Relaxed surfaces of SrHf12S8 (P2/m)

Miller indices refer to the conventional cell with roughly a = 5.9 Å, b = 3.4 Å, c = 21.7 Å, beta = 95.2°. A slab's termination, or an adsorbate's site, needn't be the most stable one. Unless it was free, the lattice is the bulk crystal's, which may come from another functional.

A (001) slab with Hf12S6Sr beyond the crystal's formula (Hf48S30Sr4), relaxed in r2SCAN:
82
Lattice="5.9091 0 0 0 6.9065 0 0 0 58.3793" pbc="T T F"
Sr 3.807 0 8.017
S 0.009 0 9.777
S 2.929 1.826 9.822
S 2.929 5.081 9.822
Hf 1.964 0 11.411
Hf 4.934 1.751 11.432
Hf 4.934 5.155 11.432
Hf 1.9 3.453 11.473
Hf 3.955 0 13.753
Hf 0.989 1.712 13.783
Hf 3.934 3.453 13.769
Hf 0.989 5.194 13.783
S 0.007 0 15.545
S 2.967 1.721 15.537
S 0.009 3.453 15.533
S 2.967 5.186 15.537
Hf 3.941 0 17.287
Hf 0.988 1.728 17.286
Hf 3.943 3.453 17.281
Hf 0.988 5.178 17.286
Hf 1.961 0 19.615
Hf 4.914 1.728 19.612
Hf 1.964 3.453 19.614
Hf 4.914 5.179 19.612
S 5.893 0 21.35
S 5.894 3.453 21.349
S 2.938 1.727 21.356
S 2.938 5.18 21.356
Hf 1.956 0 23.114
Hf 4.921 1.727 23.106
Hf 1.956 3.453 23.114
Hf 4.921 5.18 23.106
Hf 3.954 0 25.472
Hf 0.977 1.727 25.504
Hf 3.954 3.453 25.472
Hf 0.977 5.18 25.504
S 5.895 0 27.095
S 2.995 1.727 27.098
S 5.895 3.453 27.095
S 2.995 5.18 27.098
Sr 1.993 0 29.19
Sr 1.993 3.453 29.19
S 4 0 31.284
S 0.99 1.727 31.282
S 4 3.453 31.284
S 0.99 5.18 31.282
Hf 0.031 0 32.908
Hf 3.009 1.727 32.875
Hf 0.031 3.453 32.908
Hf 3.009 5.18 32.875
Hf 2.029 0 35.265
Hf 4.974 1.727 35.273
Hf 2.029 3.453 35.265
Hf 4.974 5.18 35.273
S 4.001 0 37.03
S 1.047 1.727 37.024
S 4.001 3.453 37.03
S 1.047 5.18 37.024
Hf 2.024 0 38.764
Hf 4.981 1.728 38.768
Hf 2.021 3.453 38.765
Hf 4.981 5.179 38.768
Hf 0.045 0 41.092
Hf 2.998 1.728 41.094
Hf 0.043 3.453 41.099
Hf 2.998 5.178 41.094
S 3.978 0 42.834
S 1.019 1.721 42.842
S 3.976 3.453 42.846
S 1.019 5.186 42.842
Hf 0.031 0 44.626
Hf 2.997 1.712 44.596
Hf 0.052 3.453 44.61
Hf 2.997 5.194 44.596
Hf 4.96 1.751 46.947
Hf 2.085 3.453 46.907
Hf 4.96 5.155 46.947
Hf 2.022 0 46.968
S 3.977 0 48.602
S 1.057 1.826 48.557
S 1.057 5.081 48.557
Sr 0.179 0 50.362
